Relaxed surfaces of Ta7Ca6N14 (R-3)

Miller indices refer to the conventional cell with roughly a = 8.3 Å, c = 16.6 Å. A slab's termination, or an adsorbate's site, needn't be the most stable one. Unless it was free, the lattice is the bulk crystal's, which may come from another functional.

A (3-1-24) slab (30 Ca, 70 N and 35 Ta atoms), relaxed in PBEsol:
135
Lattice="7.319 0 0 -1.98 19.7471 0 0 0 24.4063" pbc="T T F"
Ca 0.287 0.39 7.483
Ca 5.156 5.627 7.473
N 1.251 9.221 7.463
Ca 1.04 14.272 7.535
Ca -0.312 17.147 7.544
N 5.191 0.661 7.589
N 3.853 3.58 7.585
N 2.646 6.422 7.622
Ca 3.726 8.628 7.59
Ca 2.383 11.395 7.611
N -0.05 12.039 7.618
N -1.389 14.86 7.593
N 4.582 17.673 7.595
N 4.716 10.828 7.737
N 3.384 13.635 7.724
N 2.023 16.461 7.698
N 0.122 5.274 7.808
N 6.049 7.996 7.766
Ta 4.027 15.682 7.831
N 0.675 19.301 7.756
Ta 3.432 1.634 7.862
N 1.427 2.389 7.85
Ta 2.001 4.417 7.895
Ta 0.768 7.272 7.899
Ta -0.584 10.026 7.884
Ta 5.371 12.855 7.896
Ta 2.678 18.496 7.88
N 3.357 1.578 9.818
N 2.029 4.412 9.846
N 0.67 7.218 9.826
N -0.679 10.018 9.798
N 5.351 12.862 9.828
N 3.958 15.659 9.752
N 2.661 18.483 9.819
N 0.599 0.296 9.938
Ta 1.231 2.324 9.944
Ca 4.413 3.784 9.945
N 5.304 5.934 9.931
N 1.264 14.378 9.936
Ca 5.711 1.001 9.956
Ta -0.072 5.107 10.013
Ca 3.044 6.667 9.981
Ta 5.952 7.918 9.991
N 4.036 8.768 9.97
Ta 4.531 10.753 10.02
N 2.679 11.605 9.978
Ca 0.438 12.169 9.993
Ta 3.235 13.639 10.029
Ta 1.903 16.376 10.031
N -0.05 17.222 9.966
Ca 5.007 17.836 10.033
Ta 0.549 19.254 10.006
N 6.638 3.133 10.059
Ca -1.002 15.089 10.056
N 1.342 2.368 12.047
N 0.065 5.196 12.093
N 6.038 8.018 12.087
Ca -0.254 10.166 12.136
N 4.751 10.845 12.101
N 3.361 13.618 12.068
N 2.008 16.478 12.052
N 0.734 19.309 12.086
Ta 0.661 0.37 12.21
Ta 6.683 3.104 12.248
Ta 5.339 5.961 12.203
Ca 1.041 7.426 12.154
Ta 3.995 8.818 12.158
Ta 2.698 11.552 12.197
Ca 5.652 13.075 12.205
Ta 1.395 14.41 12.186
Ta -0.016 17.258 12.22
Ca 3.046 18.594 12.202
N 5.926 1.077 12.305
Ca 3.613 1.756 12.27
N 4.64 3.903 12.32
Ca 2.318 4.496 12.252
N 3.294 6.725 12.313
N 0.645 12.36 12.321
N 5.337 18.051 12.338
N 2.017 9.554 12.359
N -0.629 15.19 12.354
N 4.04 8.789 14.348
N 0.68 0.317 14.428
Ta 6.147 1.168 14.387
N 6.642 3.154 14.437
Ta 4.726 4.004 14.415
Ca 0.315 5.255 14.425
Ta 3.431 6.814 14.393
Ta 0.829 12.415 14.4
Ca 3.691 13.832 14.373
N 1.429 14.446 14.44
Ta -0.524 15.293 14.375
Ca 2.381 16.58 14.35
Ta 5.463 18.029 14.377
Ca 0.941 19.5 14.413
N 5.374 5.987 14.475
Ca 6.265 8.137 14.461
Ta 2.128 9.597 14.462
Ca 4.967 10.92 14.45
N 2.76 11.625 14.468
N 0.115 17.291 14.47
N 4.038 1.904 14.608
N 2.689 4.703 14.581
N 1.329 7.509 14.56
N 0.002 10.344 14.588
N -1.282 13.186 14.587
N 3.347 18.807 14.578
N 4.74 16.01 14.654
Ta 3.943 1.896 16.522
Ta 2.591 4.65 16.507
Ta 1.358 7.504 16.511
Ta -0.073 10.287 16.544
Ta -1.299 13.173 16.526
Ta 3.327 18.813 16.51
N 4.629 3.926 16.64
N 3.237 6.648 16.598
N 1.932 9.532 16.556
Ta 4.671 15.986 16.576
N 5.962 1.093 16.669
N 0.704 12.368 16.651
N -0.644 15.207 16.708
N 5.314 18.033 16.682
Ca 0.976 0.526 16.795
Ca 6.952 3.293 16.816
N 0.713 5.5 16.784
N -0.494 8.341 16.822
N 5.487 11.261 16.817
N 4.115 13.995 16.812
N 2.768 16.808 16.813
N 1.429 19.63 16.789
N 2.108 2.7 16.943
Ca 5.522 6.295 16.933
Ca 3.072 11.531 16.924
Ca 1.691 14.522 16.863
Ca 0.339 17.396 16.872

A (0001) slab (12 Ca, 28 N and 14 Ta atoms), relaxed in PBEsol:
54
Lattice="8.2498 0 0 -4.1249 7.1446 0 0 0 26.1203" pbc="T T F"
Ca -0.677 2.862 7.651
Ca 1.985 5.128 7.651
Ca -1.308 6.3 7.651
N 0 4.763 8.995
N 3.496 0.675 9.181
N 0.547 1.714 9.192
N 5.917 2.69 9.181
N 2.962 3.779 9.181
N -2.914 5.814 9.192
N 2.367 6.762 9.192
Ta 4.125 2.382 10.11
Ta 1.728 0.441 10.264
Ta 7.004 1.276 10.264
Ta 1.131 3.436 10.324
Ta -1.714 4.447 10.324
Ta 3.642 5.427 10.264
Ta 0.583 6.406 10.324
N -0.597 3.041 11.42
N 1.79 5.107 11.42
N -1.193 6.141 11.42
N 0 0 11.483
N 5.3 1.017 11.463
N 2.356 2.046 11.463
N 4.719 4.081 11.463
Ca 3.56 0.603 13.036
Ca 5.948 2.781 13.036
Ca 2.867 3.76 13.036
Ca 0.565 1.778 13.084
Ca -2.867 5.766 13.084
Ca 2.302 6.745 13.084
N 4.125 2.382 14.638
N 1.769 0.336 14.658
N 7.075 1.364 14.658
N 1.193 3.385 14.701
N -1.79 4.419 14.701
N 3.531 5.445 14.658
N 0.597 6.485 14.701
Ta -0.583 3.12 15.796
Ta 1.714 5.079 15.796
Ta -1.131 6.09 15.796
Ta 5.371 1.105 15.857
Ta 2.397 1.941 15.857
Ta 4.607 4.099 15.857
Ta 0 0 16.01
N 3.578 0.667 16.929
N 0.629 1.706 16.939
N 5.883 2.765 16.929
N 2.914 3.713 16.929
N -2.962 5.747 16.939
N 2.333 6.836 16.939
N 0 4.763 17.125
Ca 1.308 3.226 18.469
Ca -1.985 4.398 18.469
Ca 0.677 6.664 18.469

A (10-11) slab (12 Ca, 28 N and 14 Ta atoms), relaxed in PBEsol:
54
Lattice="7.319 0 0 -2.6695 6.8148 0 0 0 27.4774" pbc="T T F"
N 3.313 0.134 7.532
N 3.431 4.046 7.802
Ca 2.925 6.381 7.839
Ta 3.538 2.048 7.946
N 5.392 2.07 8.424
Ta 5.234 4.272 8.815
N -2.098 6.283 8.79
Ca 0.258 1.941 8.967
N -0.079 4.291 9.296
Ta -0.072 6.386 9.298
N 2.617 1.761 9.667
Ca 2.208 4.165 9.934
N 2.024 6.485 10.233
Ta 4.709 1.696 10.579
N 4.631 3.978 10.638
Ca 4.347 6.33 11.042
N -0.616 1.853 11.201
N -0.608 6.139 11.449
Ta -0.628 4.037 11.53
Ca 1.636 1.645 11.911
N 1.368 4.048 12.133
Ta 1.255 6.202 12.34
N 3.929 1.569 12.509
Ca 3.664 3.989 12.841
N 3.287 6.3 13.128
Ta 5.962 1.562 13.272
N -1.34 3.742 13.382
N 0.651 1.722 14.095
Ta 0.667 3.902 14.206
N 0.673 5.979 14.349
Ca 2.965 1.475 14.637
N 2.701 3.895 14.968
Ta 2.705 6.077 15.138
N 5.262 1.416 15.344
Ca 4.993 3.819 15.566
Ta -0.061 1.426 15.947
N 4.568 6.14 16.029
N -0.074 3.61 16.276
Ca -0.387 5.949 16.435
N 1.999 1.486 16.839
Ta 1.921 3.767 16.898
N 1.936 5.793 17.244
Ca 4.421 1.299 17.544
N 4.012 3.703 17.81
N 6.708 1.173 18.181
Ta 4.032 5.892 18.179
Ca -0.947 3.523 18.511
Ta 1.395 1.192 18.662
N -1.261 5.996 18.687
N 1.237 3.394 19.053
Ta 3.091 3.416 19.532
Ca 1.036 5.898 19.638
N 3.199 1.418 19.676
N 3.316 5.33 19.945

A (2-1-13) slab (24 Ca, 56 N and 28 Ta atoms), relaxed in PBEsol:
108
Lattice="7.319 0 0 2.6695 13.5115 0 0 0 28.2049" pbc="T T F"
N 1.646 1.825 7.544
Ca 5.174 5.101 7.801
Ta 1.796 3.707 7.938
N 7.359 4.487 7.996
N 2.667 5.629 7.967
N 6.052 7.164 8.41
Ca 3.697 7.818 8.381
N 8.627 8.418 8.37
Ta 8.079 6.476 8.455
Ca 2.396 10.516 8.826
Ta 6.741 9.101 8.917
N 4.734 9.902 8.911
N 7.329 11.121 8.985
Ca 8.391 13.32 9.233
Ta 1.475 1.074 9.315
N 3.434 12.653 9.295
Ta 5.434 11.836 9.38
N 3.357 0.315 9.459
N 6.666 1.94 9.823
Ca 4.36 2.52 9.812
N 1.996 3.253 9.84
Ta 7.194 3.866 10.132
N 5.269 4.701 10.173
N 7.974 6.006 10.327
Ca 3.023 5.435 10.362
Ta 5.953 6.66 10.612
N 4.041 7.508 10.745
N 6.644 8.768 10.801
Ta 4.519 9.46 11.108
N 2.735 10.327 11.248
Ca 7.795 10.842 11.324
N 5.39 11.546 11.3
N 1.281 0.8 11.605
Ta 3.312 12.392 11.597
N 8.643 13.043 11.681
Ca 3.641 0.188 11.855
Ta 6.649 1.533 12
N 4.612 2.296 12.17
Ca 2.294 2.874 12.232
N 7.353 3.574 12.186
Ta 5.308 4.348 12.412
N 3.27 5.082 12.66
Ca 8.342 5.809 12.661
N 6.012 6.409 12.696
Ta 3.978 7.151 12.901
Ca 7.059 8.52 13.127
N 2.017 7.894 13.183
N 4.712 9.192 13.17
Ta 2.661 9.85 13.479
N 7.996 10.668 13.638
N 3.344 11.922 13.6
Ca 5.657 11.362 13.672
Ta 8.712 12.677 13.898
N 6.636 1.219 14.037
N 6.711 13.449 14.168
Ta 4.635 1.99 14.307
Ca 7.691 3.305 14.533
N 2.685 2.746 14.605
N 5.352 4 14.566
Ta 3.368 4.817 14.726
N 1.317 5.476 15.034
N 4.012 6.773 15.022
Ca 6.289 6.148 15.078
Ta 2.051 7.517 15.304
N 7.335 8.259 15.509
Ca 5.005 8.858 15.544
N 2.758 9.586 15.545
Ta 8.039 10.32 15.793
N 5.995 11.093 16.019
Ca 3.735 11.793 15.973
N 8.735 12.371 16.035
Ta 6.699 13.134 16.205
Ca 7.037 0.968 16.35
N 4.705 1.625 16.524
N 2.078 0.356 16.6
Ta 2.717 2.276 16.608
N 0.638 3.121 16.905
Ca 5.552 3.825 16.881
N 3.293 4.34 16.957
Ta 1.509 5.207 17.097
N 6.703 5.9 17.404
N 1.988 7.159 17.46
Ta 7.395 8.007 17.592
Ca 3.005 9.232 17.843
N 5.374 8.661 17.878
N 8.078 9.966 18.032
Ta 6.153 10.801 18.073
N 4.033 11.415 18.365
Ca 8.987 12.148 18.393
N 6.682 12.727 18.382
N 7.32 0.841 18.746
Ta 0.595 2.832 18.825
Ta 1.884 0.082 18.89
N 2.594 2.014 18.91
Ca 4.956 1.348 18.972
N 6.018 3.546 19.22
N 1.294 4.766 19.294
Ta 6.606 5.567 19.287
Ca 3.632 4.151 19.379
N 4.72 6.25 19.835
Ca 2.331 6.85 19.824
N 7.295 7.504 19.795
Ta 5.268 8.191 19.75
N 3.362 9.038 20.238
N 5.989 10.18 20.209
Ta 4.233 10.961 20.267
Ca 8.174 9.567 20.403
N 4.383 12.843 20.661
